Relaxed structures from a DFT study of these cases:
- an O vacancy near the interface of amorphous SiO2 on amorphous InGaZnO4
- an O vacancy with 2 N in place of 2 O beside it near the interface of amorphous SiO2 on amorphous InGaZnO4

They can include metastable forms and reference structures, such as a clean host or a free molecule. Learned potentials proposed many of the starting structures, and made any amorphous part.

A periodic cell (Ga20In20N2O147Si35Zn20, charge +3, net moment 1 μB), relaxed in r2SCAN:
244
Lattice="11 0 0 0 11 0 0 0 26.3236" pbc="T T T"
O 6.806 4.559 0.021
O 4.679 10.28 0.139
O 7.686 10.102 0.179
Si 9.355 10.116 0.171
O 6.697 1.911 0.41
Zn 0.481 5.744 0.529
O 1.589 7.408 0.473
O 9.906 0.59 0.622
Zn 8.732 2.155 0.64
O 4.552 3.736 0.623
Ga 6.23 0.176 0.726
O 1.988 2.42 0.676
O 1.925 10.325 0.7
In 5.389 5.833 0.997
O 9.591 6.018 1.014
O 6.697 7.485 1.15
O 10.012 9.037 1.19
In 0.859 0.865 1.6
Ga 0.955 8.671 1.879
Zn 2.916 3.693 1.97
In 8.676 7.545 1.962
O 9.039 3.297 2.139
O 1.077 4.747 2.159
O 6.09 10.873 2.49
O 4.304 5.545 2.715
Zn 4.59 9.55 2.681
Ga 10.662 3.705 2.848
O 2.672 8.594 2.788
O 6.028 2.979 3.135
O 10.938 7.513 3.092
O 0.611 10.294 3.107
O 0.454 2.087 3.231
O 3.558 0.082 3.355
Zn 7.858 2.636 3.496
O 3.351 2.956 3.675
Zn 3.647 7.138 3.678
O 8.171 8.592 3.686
Ga 5.48 4.593 3.819
Zn 0.824 5.949 3.815
Zn 7.47 10.377 3.791
O 6.995 5.71 3.935
In 5.035 1.365 3.987
Ga 2.227 10.076 4.049
O 8.586 0.946 4.152
O 5.11 8.357 4.205
O 10.357 4.624 4.48
In 10.642 0.715 4.643
Zn 6.81 7.496 4.798
In 9.979 8.25 4.822
O 2.389 6.268 4.895
O 6.26 0.038 5.239
Ga 2.558 2.295 5.153
O 1.702 0.683 5.396
In 8.373 5.039 5.411
O 7.309 3.228 5.563
O 4.821 4.76 5.554
O 2.457 9.156 5.62
Zn 5.1 9.501 5.825
O 10.201 10.017 5.788
O 8.613 7.042 5.942
O 4.239 1.981 5.984
Ga 3.101 5.044 6.134
O 0.206 7.126 6.18
In 7.931 1.262 6.26
O 10.136 1.972 6.267
O 1.883 3.635 6.343
Zn 10.877 3.771 6.269
Ga 1.943 7.612 6.456
Ga 5.648 3.543 6.753
O 6.163 8.029 6.819
In 2.001 10.577 7.221
O 9.476 4.822 7.318
O 3.139 6.435 7.37
O 4.225 10.229 7.426
O 6.198 1.863 7.54
Ga 9.979 6.702 7.524
Ga 4.536 1.055 7.662
O 6.607 4.937 7.697
Zn 9.851 10.003 7.677
Zn 5.287 6.519 7.792
O 7.881 10.643 7.785
Ga 7.446 8.767 7.908
O 4.108 3.957 8.059
O 1.718 8.649 8.184
Zn 10.494 1.769 8.255
O 0.303 0.016 8.425
O 2.788 1.314 8.374
O 8.605 2.206 8.393
O 9.191 8.226 8.353
Ga 2.49 3.133 8.517
Ga 8.003 3.992 8.563
O 0.333 6.201 8.843
O 0.661 3.28 8.865
Ga 7.074 1.152 9.135
In 2.268 6.945 9.377
O 4.434 7.534 9.363
In 4.762 9.587 9.449
O 5.151 0.649 9.587
O 6.759 8.806 9.649
Ga 10.784 4.684 9.693
Zn 0.858 9.555 9.795
O 6.743 3.089 9.851
Zn 5.058 4.014 9.905
O 8.943 4.824 9.963
O 3.266 3.14 10.415
O 2.943 10.058 10.594
O 7.756 0.451 10.736
In 3.224 1.108 10.826
In 8.377 9.366 10.807
O 10.312 10.083 10.834
O 6.139 5.613 10.93
O 3.276 5.886 10.96
Ga 4.842 6.858 11.068
O 1.268 7.987 11.051
O 9.808 2.327 11.414
O 0.488 4.873 11.433
Ga 7.933 5.57 11.371
In 7.75 2.414 11.545
Zn 2.342 4.355 11.559
Ga 10.557 0.693 11.674
O 8.902 7.085 11.79
O 1.308 1.228 11.878
O 4.703 8.346 12.219
In 0.096 6.846 12.34
In 2.591 9.004 12.403
O 5.932 2.292 12.562
Zn 10.307 3.749 12.646
O 8.069 4.233 12.674
O 7.638 9.338 12.79
O 3.646 1.022 13.008
Ga 5.878 9.059 13.441
O 9.947 10.971 13.395
Si 5.12 1.338 13.631
O 2.15 7.298 13.596
Zn 8.513 7.784 13.636
Zn 7.924 0.087 13.654
N 2.742 4.102 13.666
O 10.395 8.299 13.744
O 10.415 5.42 13.767
O 5.886 10.884 13.764
O 1.359 10.104 13.876
In 1.709 1.244 13.952
O 10.938 2.556 14.167
Si 10.78 9.794 14.183
O 8.248 1.905 14.269
In 6.741 3.515 14.299
N 3.004 4.253 14.72
O 6.62 7.876 14.664
O 5.219 2.229 14.96
O 6.12 5.279 15.026
O 3.787 8.757 15.013
Si 9.606 2.389 15.071
Si 2.821 7.32 15.069
Si 9.778 5.357 15.232
O 8.541 6.438 15.347
O 9.103 3.896 15.536
Si 6.881 6.554 15.576
O 10.335 9.935 15.745
O 2.314 1.637 15.834
O 9.875 1.453 16.348
O 10.965 5.647 16.271
O 5.367 10.463 16.386
Si 4.084 9.493 16.478
O 7.935 10.719 16.585
Si 9.545 10.916 16.758
O 2.753 10.266 16.931
O 6.586 6.812 17.145
Si 2.509 0.863 17.212
Si 6.53 0.088 17.323
O 6.327 1.703 17.464
O 4.328 3.741 17.503
O 4.446 8.335 17.515
Si 0.454 5.527 17.783
O 2.011 5.021 17.869
O 3.804 1.315 18.111
Si 5.003 2.379 18.102
O 1.244 1.084 18.185
Si 5.446 7.278 18.187
O 10.031 10.657 18.268
Si 3.508 4.82 18.354
O 0.391 7.019 18.401
O 10.521 4.472 18.561
O 4.456 6.064 18.603
O 6.491 10.463 18.808
Si 10.994 0.674 19.102
O 10.082 1.975 19.422
O 6.144 7.944 19.488
O 5.461 2.881 19.6
O 2.531 8.056 19.659
Si 10.354 3.495 19.841
Si 1.055 7.417 19.809
O 3.276 4.222 20.048
Si 6.006 9.497 20.008
O 4.434 9.726 20.343
O 0.532 0.014 20.458
O 0.792 3.467 20.633
O 1.27 6.018 20.607
O 0.132 8.423 20.646
O 9.133 4.062 20.739
Si 4.833 3.765 20.77
Si 3.358 8.684 20.92
Si 1.844 4.596 21.004
O 5.439 5.22 21.044
Si 0.703 9.742 21.424
O 6.81 9.805 21.353
O 4.058 7.45 21.731
O 2.261 9.472 21.81
O 4.756 2.93 22.125
Si 5.143 6.344 22.196
Si 8.759 3.979 22.311
O 7.37 3.173 22.536
O 2.334 4.612 22.502
O 6.559 7.031 22.473
O 10.876 9.967 22.763
O 6.077 0.856 22.912
O 8.978 8.124 22.942
Si 6.794 10.405 22.873
O 10.069 3.346 23.012
O 8.604 5.46 22.99
Si 6.016 2.442 23.075
O 8.363 10.687 23.197
Si 7.95 6.931 23.273
O 4.566 5.52 23.492
Si 9.499 9.58 23.475
Si 3.061 5.006 23.902
O 6.114 9.411 23.924
O 5.674 2.885 24.581
Si 10.511 3.371 24.578
O 2.394 6.301 24.622
O 0.692 2.276 24.749
O 2.93 3.645 24.774
O 7.657 6.922 24.873
O 2.865 9.032 25.035
O 9.822 9.591 25.047
O 2.951 0.869 25.115
O 10.873 4.858 25.152
O 9.086 3.105 25.346
Si 2.196 2.313 25.387
In 8.678 5.221 25.721
Si 2.78 7.516 25.656
In 6.218 8.429 25.677
Si 3.101 10.418 25.889
O 4.335 7.232 26.133
Si 5.865 3.225 26.156

A periodic cell (Ga20In20N2O147Si35Zn20), relaxed in r2SCAN:
244
Lattice="11 0 0 0 11 0 0 0 26.3236" pbc="T T T"
Si 9.325 10.09 0.109
O 4.765 10.297 0.064
O 7.633 9.982 0.188
O 9.779 0.559 0.448
O 6.743 1.907 0.422
O 1.564 7.487 0.515
Zn 8.848 2.151 0.645
O 4.658 3.751 0.594
Zn 0.468 5.793 0.59
Ga 6.291 0.172 0.73
O 2.17 2.514 0.739
O 2.107 10.441 0.809
In 5.423 5.803 0.919
O 9.56 6.022 1.003
O 6.675 7.463 1.145
O 10.019 9.041 1.162
In 8.662 7.575 1.918
Ga 0.925 8.738 1.9
Zn 3.01 3.903 1.977
In 1.889 1.018 2.196
O 9.055 3.246 2.207
O 1.084 4.754 2.198
O 6.055 10.824 2.492
O 4.312 5.439 2.669
Zn 4.612 9.42 2.673
O 2.702 8.486 2.826
Ga 10.706 3.637 2.866
O 10.953 7.498 3.084
O 0.73 10.272 3.142
O 6.019 2.891 3.161
O 3.509 10.962 3.319
O 0.473 2.046 3.352
O 3.164 2.563 3.433
Zn 7.87 2.525 3.519
Zn 3.675 7.027 3.726
O 8.186 8.608 3.66
Ga 5.576 4.559 3.777
O 7.04 5.678 3.871
Zn 0.801 5.936 3.921
Zn 7.412 10.342 3.858
In 5.027 1.263 3.989
Ga 2.248 9.873 4.149
O 5.145 8.265 4.207
O 8.57 0.859 4.258
O 10.374 4.559 4.485
In 10.648 0.642 4.684
Zn 6.857 7.467 4.816
In 9.979 8.224 4.798
O 2.431 6.185 4.935
Ga 2.546 2.25 5.152
In 8.422 4.983 5.341
O 6.163 10.963 5.262
O 1.767 0.593 5.402
O 4.801 4.667 5.447
O 7.305 3.195 5.571
O 2.695 9.055 5.697
O 8.604 6.998 5.823
O 10.605 9.871 5.79
O 4.257 1.964 5.915
Zn 5.037 9.408 5.906
O 0.231 7.035 6.095
O 1.839 3.616 6.193
O 10.107 1.868 6.347
Zn 10.863 3.663 6.337
Ga 3.149 4.983 6.255
In 7.92 1.267 6.392
Ga 1.944 7.564 6.495
Ga 5.639 3.545 6.724
O 6.211 8.016 6.83
O 9.459 4.797 7.227
In 2.007 10.532 7.259
O 3.205 6.468 7.386
Ga 10.034 6.622 7.492
O 4.255 10.24 7.528
O 8.136 10.491 7.479
O 6.149 1.909 7.628
Ga 4.51 1.066 7.665
O 6.536 4.949 7.685
Zn 10.013 9.856 7.657
Zn 5.288 6.592 7.839
O 3.963 3.981 7.865
Ga 7.511 8.788 7.898
O 1.632 8.624 8.147
O 2.747 1.331 8.256
O 9.229 8.113 8.261
Zn 10.361 1.688 8.398
O 0.327 0.008 8.46
O 8.478 2.256 8.47
Ga 2.425 3.118 8.515
Ga 7.934 4.073 8.623
O 0.576 3.272 8.726
O 0.474 6.133 8.699
O 4.438 7.694 9.32
In 2.302 7.013 9.406
Ga 6.861 1.526 9.475
Ga 10.813 4.7 9.64
O 6.823 9.053 9.613
In 4.773 9.717 9.628
O 5.038 0.802 9.659
O 8.99 5.081 9.751
O 6.656 3.327 10.027
Zn 4.921 4.213 10.038
Zn 0.911 9.696 9.986
O 3.168 3.176 10.288
O 2.863 10.127 10.615
O 3.531 5.74 10.714
O 6.292 5.896 10.748
O 10.249 10.323 10.791
In 3.088 1.171 10.851
In 8.311 9.644 10.948
O 7.541 0.683 10.964
Ga 4.91 6.986 10.997
O 1.398 8.049 11.083
Ga 8.056 5.806 11.232
O 9.633 2.45 11.313
O 0.521 4.993 11.312
O 8.994 7.34 11.647
Zn 2.402 4.385 11.653
Ga 10.492 0.91 11.769
O 1.229 1.516 11.836
O 4.725 8.511 12.017
In 7.598 2.687 12.052
In 0.091 6.943 12.294
Zn 10.266 3.912 12.517
O 8.333 4.574 12.515
O 5.605 2.617 12.706
In 2.686 9.015 12.691
O 3.557 0.941 12.894
O 7.571 9.389 12.885
O 9.894 0.012 13.356
O 2.067 6.913 13.432
N 2.674 4.109 13.536
Ga 5.739 9.134 13.525
O 5.917 0.045 13.596
Si 4.986 1.371 13.568
Zn 8.502 7.824 13.582
O 10.392 8.374 13.705
O 1.345 10.175 13.748
Zn 7.894 0.137 13.756
O 10.582 5.514 13.778
In 1.842 1.988 13.867
O 10.79 2.642 13.978
O 8.185 2.001 14.095
Si 10.809 9.879 14.12
Si 2.466 5.617 14.278
O 6.502 7.607 14.316
O 4.056 9.194 14.491
In 4.659 3.966 14.708
Si 9.489 2.5 14.941
O 6.357 5 14.928
O 4.65 1.962 15.021
Si 9.797 5.416 15.178
O 8.545 6.494 15.236
Si 6.858 6.426 15.374
O 9.174 3.979 15.528
N 3.372 5.711 15.632
O 10.351 10.011 15.688
O 1.922 1.889 15.886
Si 4.064 9.62 16.074
O 9.798 1.535 16.206
O 10.962 5.734 16.254
O 5.414 10.487 16.292
O 7.903 10.804 16.443
O 2.76 10.442 16.526
Si 9.516 0.008 16.641
O 6.476 6.875 16.886
Si 2.401 0.946 17.068
O 4.389 3.796 17.086
O 4.259 8.354 17.051
Si 6.511 0.179 17.224
Si 3.45 5.164 17.206
O 6.253 1.777 17.369
O 1.969 4.872 17.82
Si 0.463 5.489 17.752
Si 5.251 7.354 17.835
O 3.697 1.444 17.94
Si 4.905 2.496 17.936
O 1.242 0.866 18.2
O 4.31 6.093 18.227
O 9.898 10.727 18.18
O 0.46 6.974 18.393
O 10.451 4.522 18.557
O 6.51 10.569 18.727
Si 10.907 0.662 19.047
O 5.904 8.046 19.164
O 10.059 2.017 19.317
O 5.288 3.037 19.418
O 2.548 8.071 19.608
Si 10.29 3.522 19.812
Si 1.107 7.36 19.802
Si 5.919 9.545 19.823
O 4.371 9.862 20.209
O 0.285 0.006 20.468
O 3.11 4.017 20.473
O 0.151 8.386 20.598
O 0.632 3.496 20.704
Si 4.688 3.811 20.688
O 1.311 6.017 20.662
O 9.062 4.038 20.754
Si 3.344 8.787 20.826
O 5.316 5.295 20.887
Si 1.75 4.549 21.135
O 6.717 9.697 21.219
Si 0.643 9.728 21.37
O 4.091 7.62 21.689
O 2.232 9.583 21.697
O 4.939 2.954 22.034
Si 5.044 6.368 22.066
Si 8.801 3.925 22.341
O 6.505 6.927 22.434
O 7.511 3.011 22.622
O 1.907 4.657 22.734
Si 6.764 10.314 22.736
O 6.072 0.776 22.829
O 8.939 8.017 22.849
O 10.877 9.835 22.77
Si 6.076 2.37 23.016
O 10.149 3.382 23.043
O 8.348 10.576 23.03
O 8.553 5.386 23.069
Si 7.879 6.873 23.24
O 4.373 5.544 23.321
Si 9.456 9.469 23.404
O 6.122 9.33 23.825
Si 2.926 5.049 23.908
O 5.709 2.787 24.542
Si 10.586 3.423 24.608
O 2.376 6.353 24.715
O 0.761 2.34 24.833
O 2.991 3.704 24.825
O 7.608 6.937 24.847
O 9.678 9.437 24.993
O 3.015 0.927 25.136
O 2.847 9.088 25.076
O 10.927 4.92 25.182
Si 2.267 2.369 25.446
O 9.16 3.162 25.375
In 8.719 5.261 25.643
In 6.212 8.456 25.646
Si 2.766 7.576 25.708
Si 3.164 10.476 25.9
Si 5.939 3.198 26.09
O 6.859 4.553 26.239
O 4.321 7.282 26.186

A periodic cell (Ga20In20N2O147Si35Zn20), relaxed in r2SCAN:
244
Lattice="11 0 0 0 11 0 0 0 26.3236" pbc="T T T"
Si 9.276 10.086 0.122
O 4.722 10.291 0.113
O 7.584 9.978 0.202
O 6.723 1.911 0.422
O 9.731 0.552 0.465
O 1.536 7.491 0.515
O 4.644 3.736 0.643
Zn 0.442 5.802 0.609
Ga 6.261 0.182 0.744
Zn 8.814 2.144 0.692
O 2.15 2.515 0.779
O 2.054 10.438 0.823
In 5.394 5.793 0.901
O 9.53 6.014 1.029
O 6.651 7.446 1.143
O 9.983 9.035 1.164
In 8.633 7.568 1.941
Ga 0.905 8.756 1.897
Zn 2.998 3.909 2.008
In 1.879 1.024 2.221
O 9.03 3.26 2.228
O 1.074 4.768 2.211
O 6.055 10.847 2.509
O 4.31 5.45 2.671
Zn 4.607 9.436 2.651
O 2.683 8.497 2.813
Ga 10.685 3.659 2.872
O 10.938 7.516 3.087
O 6.018 2.905 3.172
O 0.715 10.28 3.166
O 3.506 10.966 3.314
O 0.455 2.066 3.352
O 3.171 2.551 3.437
Zn 7.867 2.551 3.563
Zn 3.679 7.044 3.703
O 8.173 8.613 3.679
Ga 5.584 4.578 3.776
O 7.045 5.707 3.882
Zn 0.8 5.958 3.92
Zn 7.409 10.356 3.872
In 5.024 1.274 4.001
Ga 2.253 9.872 4.141
O 5.136 8.288 4.182
O 8.571 0.868 4.278
O 10.33 4.616 4.465
In 10.655 0.654 4.688
Zn 6.839 7.484 4.817
In 9.979 8.245 4.805
O 2.432 6.236 4.923
Ga 2.55 2.263 5.159
O 6.16 10.969 5.275
O 1.771 0.606 5.416
O 4.807 4.69 5.438
In 8.395 5.014 5.385
O 7.322 3.206 5.565
O 2.716 9.086 5.697
O 10.55 9.9 5.812
O 4.252 1.948 5.938
O 8.618 7.025 5.869
Zn 5.02 9.417 5.889
O 1.791 3.679 6.038
O 0.245 7.073 6.101
Ga 3.125 4.992 6.227
O 10.149 1.903 6.335
Zn 10.864 3.704 6.253
In 7.952 1.29 6.395
Ga 1.965 7.59 6.478
Ga 5.61 3.563 6.742
O 6.202 8.011 6.795
O 9.503 4.811 7.249
In 2.051 10.575 7.268
O 3.202 6.489 7.371
Ga 10.046 6.663 7.489
O 4.268 10.238 7.54
O 8.103 10.527 7.542
O 6.173 1.946 7.637
Ga 4.563 1.058 7.698
O 3.91 4.004 7.749
O 6.586 4.951 7.652
Zn 10.007 9.928 7.691
Zn 5.3 6.535 7.809
Ga 7.521 8.776 7.844
O 1.68 8.658 8.148
O 9.246 8.157 8.27
O 2.822 1.359 8.374
Zn 10.466 1.775 8.374
O 8.548 2.249 8.415
O 0.369 0.056 8.454
Ga 7.973 4.061 8.593
Ga 2.566 3.171 8.668
O 0.461 6.196 8.729
O 0.708 3.321 8.812
O 4.543 7.59 9.332
Ga 6.97 1.466 9.436
In 2.34 7.022 9.385
Ga 10.824 4.74 9.626
O 6.844 8.954 9.576
In 4.819 9.644 9.619
O 5.157 0.737 9.656
O 8.985 5.076 9.771
Zn 0.988 9.671 9.921
O 6.857 3.268 10.038
O 3.346 3.181 10.417
O 2.945 10.07 10.6
O 10.293 10.182 10.733
In 3.147 1.11 10.823
Zn 5.191 3.856 10.84
O 3.394 5.851 10.816
O 7.689 0.62 10.914
In 8.349 9.551 10.851
Ga 4.906 6.885 11.035
O 1.392 8.064 11.046
O 6.231 5.669 11.144
O 9.785 2.358 11.201
O 0.478 5.02 11.344
Ga 8.081 5.689 11.316
Ga 10.551 0.768 11.674
Zn 2.436 4.452 11.694
O 8.97 7.262 11.68
O 1.275 1.368 11.792
In 7.814 2.607 11.986
O 4.74 8.44 12.033
In 0.069 6.972 12.222
O 5.716 2.594 12.379
Zn 10.455 3.76 12.448
O 8.597 4.489 12.571
In 2.671 8.861 12.704
O 7.519 9.374 12.754
O 3.623 1.083 12.878
O 9.904 10.937 13.283
O 1.948 6.876 13.381
O 5.94 0.135 13.548
Si 5.082 1.522 13.467
Ga 5.72 9.206 13.488
Zn 7.912 0.103 13.608
N 2.447 4.086 13.553
Zn 8.449 7.875 13.584
O 10.347 8.299 13.712
In 1.857 1.945 13.808
O 1.329 10.073 13.756
O 10.8 2.564 13.943
O 8.207 1.953 14.045
Si 10.785 9.813 14.106
O 0.035 5.449 14.164
Si 1.829 5.533 14.32
O 4.037 9.265 14.434
O 6.596 7.877 14.529
O 6.027 5.258 14.66
In 4.293 4.197 14.782
O 4.876 2.253 14.866
Si 9.504 2.435 14.907
O 8.483 6.344 15.063
Si 9.802 5.375 15.289
Si 6.786 6.471 15.326
O 9.217 3.909 15.514
O 10.233 9.954 15.646
N 2.8 5.629 15.694
O 2.009 1.83 15.825
Si 4.05 9.647 16.027
O 9.807 1.477 16.172
O 5.325 10.615 16.244
O 7.832 10.853 16.492
O 10.628 5.868 16.556
O 2.72 10.379 16.568
Si 9.453 10.97 16.631
O 6.446 6.696 16.905
O 4.346 8.339 16.91
Si 2.374 0.906 17.058
O 4.158 3.839 17.103
Si 6.422 0.25 17.221
Si 3.15 5.192 17.258
O 6.165 1.851 17.376
Si 5.209 7.302 17.785
O 3.648 1.433 17.943
Si 4.795 2.554 17.924
O 1.748 4.908 18.047
Si 0.24 5.524 17.982
O 1.175 0.886 18.147
O 4.133 6.143 18.153
O 9.879 10.672 18.157
O 10.255 4.485 18.708
O 0.24 6.988 18.654
O 6.378 10.588 18.705
Si 10.876 0.614 19.031
O 5.838 8.03 19.111
O 9.999 1.937 19.357
O 5.191 3.104 19.398
O 2.431 8.018 19.742
Si 5.825 9.527 19.786
Si 10.181 3.427 19.914
Si 0.992 7.33 20.014
O 4.275 9.822 20.18
O 0.311 10.946 20.428
O 3.02 3.992 20.521
Si 4.609 3.836 20.698
O 0.544 3.433 20.775
O 8.938 3.893 20.85
O 1.204 5.969 20.837
O 0.089 8.361 20.848
O 5.209 5.333 20.881
Si 3.279 8.782 20.894
Si 1.664 4.482 21.219
O 6.619 9.672 21.191
Si 0.617 9.763 21.464
O 4.066 7.651 21.765
O 2.207 9.614 21.788
O 4.918 2.975 22.029
Si 4.999 6.373 22.101
Si 8.736 3.88 22.443
O 6.481 6.89 22.453
Si 6.676 10.293 22.71
O 5.979 0.756 22.793
O 7.448 2.995 22.796
O 1.867 4.545 22.813
O 10.807 9.978 22.826
O 8.91 8.032 22.85
Si 5.991 2.341 23.049
O 8.257 10.57 23.006
O 10.106 3.355 23.11
O 8.539 5.382 23.1
O 4.329 5.525 23.34
Si 7.863 6.874 23.253
Si 9.39 9.5 23.408
O 6.05 9.316 23.818
Si 2.889 5.035 23.947
O 5.566 2.7 24.576
Si 10.57 3.426 24.665
O 2.335 6.37 24.699
O 0.747 2.344 24.876
O 2.972 3.728 24.91
O 7.598 6.956 24.859
O 9.598 9.444 24.997
O 2.818 9.096 25.088
O 2.991 0.931 25.171
O 10.91 4.933 25.206
O 9.153 3.175 25.445
Si 2.249 2.375 25.491
In 6.185 8.455 25.649
In 8.687 5.266 25.667
Si 2.734 7.579 25.706
Si 3.126 10.475 25.927
Si 5.887 3.179 26.089
O 6.792 4.551 26.146
O 4.29 7.275 26.175

A periodic cell (Ga20In20N2O147Si35Zn20, charge +1, net moment 1 μB), relaxed in r2SCAN:
244
Lattice="11 0 0 0 11 0 0 0 26.3236" pbc="T T T"
Si 9.321 10.098 0.12
O 4.739 10.284 0.119
O 7.629 9.984 0.202
O 6.727 1.907 0.393
O 9.771 0.564 0.48
O 1.568 7.476 0.52
Zn 8.833 2.157 0.631
O 4.653 3.758 0.591
Zn 0.472 5.79 0.584
Ga 6.284 0.176 0.729
O 2.167 2.505 0.746
O 2.072 10.42 0.814
In 5.43 5.802 0.928
O 9.566 6.015 1.016
O 6.678 7.465 1.161
O 10.024 9.044 1.165
In 8.67 7.577 1.918
Ga 0.928 8.752 1.881
Zn 3.021 3.897 1.969
In 1.881 1.013 2.197
O 9.068 3.235 2.207
O 1.092 4.749 2.197
O 6.063 10.845 2.499
Zn 4.614 9.431 2.638
O 4.32 5.436 2.681
O 2.709 8.49 2.817
Ga 10.715 3.633 2.864
O 10.967 7.509 3.088
O 6.032 2.893 3.175
O 0.731 10.277 3.155
O 3.507 10.97 3.314
O 0.5 2.059 3.385
O 3.184 2.579 3.45
Zn 7.88 2.512 3.51
Zn 3.686 7.035 3.712
O 8.195 8.603 3.67
Ga 5.577 4.557 3.788
O 7.041 5.675 3.887
Zn 0.818 5.939 3.886
Zn 7.416 10.338 3.85
In 5.028 1.265 3.988
Ga 2.259 9.862 4.138
O 5.151 8.28 4.191
O 8.578 0.853 4.263
O 10.387 4.561 4.487
In 10.657 0.63 4.682
Zn 6.86 7.467 4.804
In 9.989 8.213 4.805
O 2.438 6.183 4.926
Ga 2.549 2.252 5.152
In 8.433 4.98 5.338
O 6.172 10.972 5.266
O 1.777 0.598 5.419
O 4.813 4.666 5.472
O 7.314 3.194 5.593
O 2.696 9.05 5.693
O 8.611 6.992 5.841
O 10.61 9.863 5.801
O 4.26 1.971 5.934
Zn 5.046 9.409 5.886
O 0.236 7.018 6.11
O 1.864 3.605 6.247
Ga 3.154 4.986 6.241
O 10.117 1.87 6.34
Zn 10.87 3.666 6.31
In 7.919 1.249 6.381
Ga 1.949 7.554 6.477
Ga 5.663 3.533 6.73
O 6.21 8.008 6.82
O 9.46 4.78 7.239
In 2.014 10.526 7.25
O 3.203 6.454 7.382
Ga 10.038 6.608 7.502
O 4.257 10.236 7.514
O 8.131 10.482 7.493
O 6.162 1.894 7.641
Ga 4.523 1.06 7.657
O 6.54 4.927 7.726
Zn 10.009 9.856 7.658
Zn 5.301 6.579 7.827
O 3.998 3.973 7.931
Ga 7.525 8.764 7.88
O 1.636 8.617 8.142
O 2.77 1.321 8.309
O 9.239 8.104 8.274
Zn 10.38 1.687 8.361
O 0.34 0.004 8.457
O 8.492 2.226 8.477
Ga 2.431 3.12 8.516
Ga 7.968 4.046 8.615
O 0.463 6.12 8.735
O 0.591 3.25 8.759
O 4.446 7.668 9.311
In 2.303 7.002 9.389
Ga 6.89 1.488 9.475
O 6.823 9.009 9.598
In 4.791 9.688 9.587
O 5.067 0.765 9.669
Ga 10.834 4.673 9.672
O 9.008 5.034 9.781
Zn 4.932 4.2 9.929
Zn 0.883 9.646 9.928
O 6.668 3.285 10.048
O 3.16 3.164 10.332
O 2.871 10.091 10.578
O 3.508 5.744 10.694
O 10.21 10.253 10.743
In 3.087 1.143 10.77
O 6.278 5.853 10.758
O 7.574 0.646 10.986
Ga 4.905 6.961 10.992
In 8.289 9.555 10.953
O 1.385 8.047 11.067
Ga 8.043 5.757 11.234
O 9.65 2.455 11.294
O 0.572 4.955 11.35
O 8.98 7.3 11.639
Ga 10.425 0.86 11.659
Zn 2.446 4.388 11.684
O 1.209 1.344 11.802
In 7.6 2.659 12.031
O 4.738 8.486 12.019
In 0.093 6.94 12.264
Zn 10.283 3.884 12.54
O 8.318 4.541 12.539
In 2.715 9.139 12.608
O 3.549 0.763 12.838
O 5.593 2.535 12.752
O 7.575 9.327 12.916
O 9.888 10.99 13.311
N 3.144 4.588 13.468
O 2.069 7.217 13.503
Ga 5.742 9.063 13.541
Si 4.942 1.257 13.562
Zn 8.496 7.747 13.574
O 5.921 10.977 13.623
Zn 7.887 0.119 13.714
O 10.386 8.352 13.679
O 10.591 5.522 13.75
O 1.306 10.197 13.817
In 1.657 1.38 13.88
O 10.841 2.582 13.963
O 8.206 1.979 14.074
Si 10.738 9.847 14.12
Si 2.725 5.99 14.232
O 6.45 7.492 14.299
In 4.846 3.854 14.547
O 4.051 9.188 14.499
Si 9.521 2.472 14.917
O 4.541 1.885 14.981
O 6.408 4.929 15.108
Si 9.832 5.409 15.164
O 8.562 6.48 15.228
Si 6.885 6.398 15.42
O 9.225 3.959 15.486
N 3.354 5.919 15.736
O 10.264 9.979 15.673
O 1.885 1.8 15.828
Si 4.057 9.592 16.089
O 9.809 1.507 16.186
O 10.969 5.743 16.254
O 5.394 10.456 16.345
O 7.87 10.825 16.482
O 2.749 10.406 16.55
Si 9.481 0 16.654
O 6.524 6.919 16.912
O 4.33 3.814 16.97
O 4.24 8.287 17.023
Si 2.378 0.919 17.064
Si 6.479 0.204 17.252
O 6.205 1.807 17.313
Si 3.463 5.183 17.263
O 1.976 4.88 17.823
Si 0.46 5.495 17.754
O 3.661 1.48 17.903
Si 4.864 2.536 17.875
Si 5.283 7.366 17.854
O 1.223 0.869 18.191
O 9.895 10.716 18.181
O 4.37 6.077 18.257
O 0.461 6.976 18.397
O 10.46 4.511 18.546
O 6.471 10.649 18.774
Si 10.893 0.661 19.052
O 5.908 8.104 19.159
O 10.044 2.016 19.308
O 5.24 3.126 19.333
O 2.54 8.046 19.63
Si 10.293 3.519 19.81
Si 1.084 7.359 19.819
Si 5.895 9.591 19.85
O 4.338 9.869 20.216
O 0.287 0.014 20.469
O 3.108 4.075 20.475
O 0.131 8.399 20.595
O 0.644 3.478 20.689
Si 4.688 3.85 20.66
O 1.255 6.013 20.681
O 9.073 4.049 20.75
Si 3.329 8.781 20.844
O 5.336 5.321 20.883
Si 1.733 4.553 21.146
O 6.688 9.718 21.245
Si 0.628 9.735 21.377
O 4.09 7.625 21.704
O 2.213 9.574 21.711
O 4.963 2.95 21.971
Si 5.043 6.372 22.079
Si 8.807 3.934 22.339
O 6.495 6.939 22.467
O 7.518 3.018 22.611
O 1.89 4.645 22.744
O 10.858 9.855 22.772
Si 6.746 10.332 22.765
O 6.057 0.794 22.853
O 8.93 8.032 22.858
Si 6.076 2.391 22.998
O 10.155 3.389 23.039
O 8.331 10.589 23.049
O 8.556 5.394 23.065
O 4.362 5.523 23.31
Si 7.882 6.878 23.251
Si 9.443 9.483 23.414
Si 2.92 5.033 23.912
O 6.101 9.353 23.856
O 5.697 2.837 24.515
Si 10.584 3.419 24.606
O 2.381 6.337 24.724
O 0.751 2.329 24.842
O 2.983 3.686 24.825
O 7.622 6.94 24.861
O 9.675 9.454 25.002
O 2.847 9.076 25.084
O 3.006 0.91 25.153
O 10.926 4.914 25.187
O 9.151 3.162 25.364
Si 2.258 2.356 25.451
In 8.723 5.26 25.651
Si 2.771 7.563 25.713
In 6.217 8.449 25.657
Si 3.147 10.459 25.916
Si 5.93 3.209 26.072
O 6.861 4.554 26.247
O 4.327 7.275 26.192
